Relaxed structures from a DFT study of Mo at the coincidence interface of Ru(0001) with Al-terminated α-Al2O3(0001)

They can include metastable forms and reference structures, such as a clean host or a free molecule. Learned potentials proposed many of the starting structures, and made any amorphous part.

A slab (Al32MoO48Ru83), relaxed in r2SCAN with the first 28 atoms held:
164
Lattice="8.113 4.684 0 -8.113 4.684 0 0 0 35.43" pbc="T T F"
O 1.324 0.843 13.208
O 0.068 3.117 13.208
O 2.665 3.068 13.208
O -2.732 3.185 13.208
O 5.381 3.185 13.208
O -1.392 5.41 13.208
O 6.721 5.41 13.208
O -3.989 5.459 13.208
O 1.324 5.527 13.208
O 4.124 5.459 13.208
O 0.068 7.801 13.208
O 2.665 7.752 13.208
Al -1.352 2.343 13.822
Al -5.409 4.685 13.822
Al 2.704 4.685 13.822
Al -1.352 7.027 13.822
Ru 0.008 1.559 16.278
Ru 2.703 1.57 16.278
Ru -4.049 3.901 16.278
Ru -1.353 3.912 16.278
Ru 1.346 3.899 16.278
Ru 4.064 3.901 16.278
Ru 6.76 3.912 16.278
Ru -2.711 6.241 16.278
Ru 0.008 6.243 16.278
Ru 5.402 6.241 16.278
Ru 2.703 6.254 16.278
Ru 1.346 8.583 16.278
Al 0 0.001 6.501
Al -4.056 2.343 6.501
Al 4.057 2.343 6.501
Al 0 4.685 6.501
O 2.595 1.544 6.692
O 0.039 1.667 6.692
O 1.423 3.818 6.692
O -1.462 3.885 6.692
O 6.651 3.885 6.692
O -4.018 4.008 6.692
O 4.095 4.008 6.692
O -2.633 6.16 6.692
O 2.595 6.228 6.692
O 5.48 6.16 6.692
O 0.039 6.351 6.692
O 1.423 8.502 6.692
Al -1.352 2.343 7.596
Al -5.409 4.685 7.596
Al 2.704 4.685 7.596
Al -1.352 7.027 7.596
Al 1.352 2.343 7.854
Al -2.704 4.685 7.854
Al 5.409 4.685 7.854
Al 1.352 7.027 7.854
O -1.35 0.883 8.86
O -2.617 3.071 8.86
O -0.089 3.074 8.86
O -5.407 3.225 8.86
O 2.706 3.225 8.86
O -6.673 5.413 8.86
O -4.145 5.416 8.86
O 1.44 5.413 8.86
O 3.968 5.416 8.86
O -1.35 5.567 8.86
O -2.617 7.755 8.86
O -0.089 7.758 8.86
Al 0 0.001 9.743
Al -4.056 2.343 9.743
Al 4.057 2.343 9.743
Al 0 4.685 9.743
Al -1.352 2.343 10.195
Al -5.409 4.685 10.195
Al 2.704 4.685 10.195
Al -1.352 7.027 10.195
O 0.01 1.455 11.06
O 2.792 1.625 11.06
O -4.046 3.797 11.06
O 4.067 3.797 11.06
O 1.254 3.949 11.06
O -1.264 3.967 11.06
O 6.849 3.967 11.06
O 0.01 6.139 11.06
O -2.802 6.291 11.06
O 2.792 6.309 11.06
O 5.311 6.291 11.06
O 1.254 8.633 11.06
Al 1.352 2.343 12.045
Al -2.704 4.685 12.045
Al 5.409 4.685 12.045
Al 1.352 7.027 12.045
Al 0 0.001 12.316
Al -4.056 2.343 12.316
Al 4.057 2.343 12.316
Al 0 4.685 12.316
Ru 0.002 0.001 18.33
Ru -4.055 2.343 18.33
Ru -1.351 2.342 18.305
Ru 1.354 2.345 18.335
Ru 4.058 2.343 18.33
Ru -5.407 4.685 18.305
Ru -2.703 4.685 18.334
Ru 0.003 4.684 18.331
Ru 2.705 4.684 18.306
Ru 5.41 4.685 18.334
Ru -1.351 7.027 18.305
Ru 1.354 7.028 18.334
Ru -2.703 1.562 20.459
Ru 0.001 1.562 20.462
Ru 2.707 1.562 20.462
Ru -6.76 3.903 20.46
Ru -4.055 3.903 20.461
Ru -1.351 3.903 20.462
Ru 1.353 3.903 20.468
Ru 4.058 3.902 20.462
Ru 6.762 3.904 20.461
Ru -2.704 6.246 20.459
Ru 0.002 6.246 20.462
Ru 2.705 6.247 20.462
Ru -4.053 2.343 22.601
Ru -1.35 2.342 22.599
Ru 1.355 2.342 22.602
Ru -8.111 4.684 22.601
Ru -5.406 4.684 22.598
Ru -2.702 4.685 22.601
Ru 0.002 4.685 22.601
Ru 2.707 4.685 22.598
Ru 5.412 4.685 22.602
Ru -4.053 7.026 22.602
Ru -1.35 7.027 22.598
Ru 1.355 7.027 22.603
Ru -2.7 1.562 24.74
Ru -0.001 1.564 24.734
Ru -6.757 3.904 24.74
Ru -4.054 3.904 24.738
Ru -1.35 3.899 24.734
Ru 1.356 3.904 24.745
Ru 4.06 3.899 24.735
Ru -5.401 6.248 24.734
Ru -2.701 6.246 24.74
Ru 0.008 6.249 24.734
Ru 2.703 6.249 24.735
Ru -1.349 8.588 24.739
Ru -4.047 2.344 26.873
Ru -1.345 2.345 26.883
Ru 1.358 2.346 26.887
Ru 4.062 2.345 26.885
Ru -8.105 4.684 26.873
Ru -5.405 4.684 26.872
Ru -2.699 4.689 26.873
Ru 0.008 4.685 26.887
Ru 2.708 4.685 26.884
Ru 5.416 4.689 26.873
Ru -1.349 7.027 26.872
Ru 1.358 7.028 26.885
Ru -2.699 1.563 28.923
Ru -0.01 1.552 28.928
Ru -6.754 3.906 28.923
Ru -4.05 3.905 28.927
Ru -1.365 3.897 28.928
Mo 1.358 3.905 28.932
Ru 4.082 3.898 28.928
Ru 6.767 3.906 28.927
Ru -5.387 6.237 28.928
Ru -2.697 6.248 28.923
Ru 0.004 6.266 28.928
Ru 2.713 6.268 28.928
